Relaxed structures from a DFT study of the aqueous cleavage of the Si-O bond of Si(OSiH3)2(NH2)-OSiH3 (a cluster model of silicon oxynitride) by water (helped by H3PO4); 3 further explicit waters

They can include metastable forms and fragments. Learned potentials proposed many of the starting structures.

The reactants' complex (22 H, 1 N, 11 O, 1 P and 4 Si atoms, singlet), relaxed in B3LYP-D4 in a continuum of water:
39
pbc="F F F"
N 1.42 -0.381 1.616
Si 0.443 -1.611 0.742
O 1.039 -3.041 1.149
Si 1.896 -4.44 0.94
O -1.055 -1.408 1.261
Si -2.621 -1.831 1.581
O 0.618 -1.261 -0.803
Si 1.059 -1.322 -2.393
O -2.338 0.482 -1.42
O 2.248 2.286 -0.814
P 0.762 2.475 -0.789
O 0.25 1.991 0.666
O 0.496 4.055 -0.795
O -0.064 1.811 -1.855
O -2.089 4.552 -0.368
O 3.695 0.27 0.19
O -2.414 2.045 0.745
H 0.986 0.56 1.49
H 1.521 -0.561 2.622
H 0.973 -5.58 1.134
H 2.977 -4.476 1.949
H 2.464 -4.464 -0.427
H -3.319 -0.625 2.078
H -3.26 -2.325 0.341
H -2.627 -2.892 2.614
H 1.521 -2.7 -2.685
H -0.113 -1.004 -3.233
H 2.162 -0.369 -2.633
H -1.481 0.942 -1.637
H -2.944 0.72 -2.137
H 3.184 1.007 -0.244
H -0.745 1.992 0.774
H -0.474 4.291 -0.698
H -2.346 3.698 0.052
H -2.623 4.608 -1.176
H -2.93 1.725 1.501
H 3.916 -0.345 -0.525
H -2.569 1.408 -0.004
H 2.381 -0.279 1.191

The products' complex (22 H, 1 N, 11 O, 1 P and 4 Si atoms, singlet), relaxed in B3LYP-D4 in a continuum of water:
39
pbc="F F F"
N 1.116 -0.045 -1.855
Si -0.476 0.787 -1.671
O -0.364 2.171 -2.468
Si -0.3 3.819 -2.601
O -0.597 0.975 -0.081
Si -1.403 1.249 1.338
O 2.787 1.058 0.128
Si 2.461 2.523 0.825
O 2.353 -1.26 1.363
O -1.26 -2.152 1.328
P -0.774 -2.76 -0.05
O 0.632 -2.34 -0.385
O -0.692 -4.351 0.169
O -1.841 -2.432 -1.065
O -4.338 -1.6 -0.217
O -1.6 -0.153 -2.331
O 0.499 -2 3.263
H 1.864 0.436 -1.307
H 1.035 -1.006 -1.435
H 1.076 4.207 -2.979
H -0.67 4.43 -1.304
H -1.256 4.228 -3.654
H -2.761 0.666 1.257
H -0.633 0.644 2.44
H -1.503 2.714 1.534
H 1.502 2.373 1.946
H 3.705 3.151 1.337
H 1.88 3.389 -0.227
H 2.68 0.219 0.662
H 3.158 -1.801 1.391
H -0.586 -2.145 2.081
H 1.753 -1.708 0.704
H 1.429 -0.139 -2.829
H -4.157 -0.839 0.354
H -3.445 -1.911 -0.493
H 0.742 -2.86 3.638
H -1.75 -1.05 -1.898
H -1.547 -4.77 0.365
H 1.28 -1.719 2.728

An intermediate (22 H, 1 N, 11 O, 1 P and 4 Si atoms, singlet), relaxed in B3LYP-D4 in a continuum of water:
39
pbc="F F F"
N 0.745 -2.524 0.353
Si -0.482 -0.958 0.47
O -0.652 -1.124 -1.173
Si -1.828 -0.733 -2.258
O -1.461 -1.847 1.465
Si -2.467 -3.113 1.717
O -1.504 0.462 0.54
Si -2.765 0.794 1.543
O 1.205 1.665 -2.639
O 2.791 -0.038 -1.588
P 3.806 0.36 -0.458
O 5.219 0.097 -0.805
O 3.577 1.887 -0.135
O 3.379 -0.476 0.812
O 1.358 2.509 1.111
O 0.829 -0.188 1.161
O -0.525 2.615 -0.774
H 1.107 -2.815 1.266
H 0.289 -3.341 -0.062
H -1.824 0.709 -2.59
H -3.164 -1.105 -1.729
H -1.557 -1.512 -3.49
H -1.712 -4.389 1.638
H -3.542 -3.129 0.695
H -3.063 -2.974 3.066
H -3.908 -0.127 1.319
H -2.368 0.721 2.972
H -3.207 2.177 1.238
H 0.558 2.048 -1.993
H 1.689 2.423 -3.001
H 2.171 0.683 -1.973
H -1.212 3.254 -1.015
H 2.723 2.139 0.345
H 1.385 3.174 1.815
H 0.665 2.796 0.464
H 2.386 -0.428 1.002
H 0.789 0.786 1.286
H -0.988 1.844 -0.355
H 1.559 -2.321 -0.236

An intermediate (22 H, 1 N, 11 O, 1 P and 4 Si atoms, singlet), relaxed in B3LYP-D4 in a continuum of water:
39
pbc="F F F"
N -1.86 -1.046 -2.055
Si -0.416 -1.033 -0.784
O 0.578 -0.507 -1.969
Si 2.048 -0.298 -2.661
O -0.586 -2.644 -0.514
Si 0.292 -3.985 -0.141
O -1.23 0.009 0.172
Si -2.476 0.703 0.964
O 0.793 1.405 3.577
O 2.147 3.824 0.39
P 1.099 2.612 0.152
O 0.096 2.677 1.384
O 1.963 1.38 0.241
O 0.308 2.877 -1.091
O 1.038 -0.964 0.417
O -1.705 1.827 -2.608
O 0.32 -1.274 2.971
H -1.991 -0.075 -2.393
H -1.659 -1.634 -2.869
H 2.234 1.128 -3.01
H 2.089 -1.108 -3.904
H 3.14 -0.747 -1.766
H 1.566 -3.992 -0.899
H -0.518 -5.167 -0.516
H 0.583 -4.031 1.312
H -3.691 -0.135 0.785
H -2.749 2.053 0.424
H -2.169 0.787 2.411
H 1.736 1.498 3.784
H 0.659 0.444 3.413
H 1.754 4.704 0.271
H 0.41 2.206 2.217
H -2.75 -1.371 -1.666
H 1.45 -0.019 0.394
H 0.78 -1.126 1.366
H -2.498 2.313 -2.339
H -0.991 2.167 -2.014
H -0.614 -1.512 3.091
H 0.819 -1.945 3.463
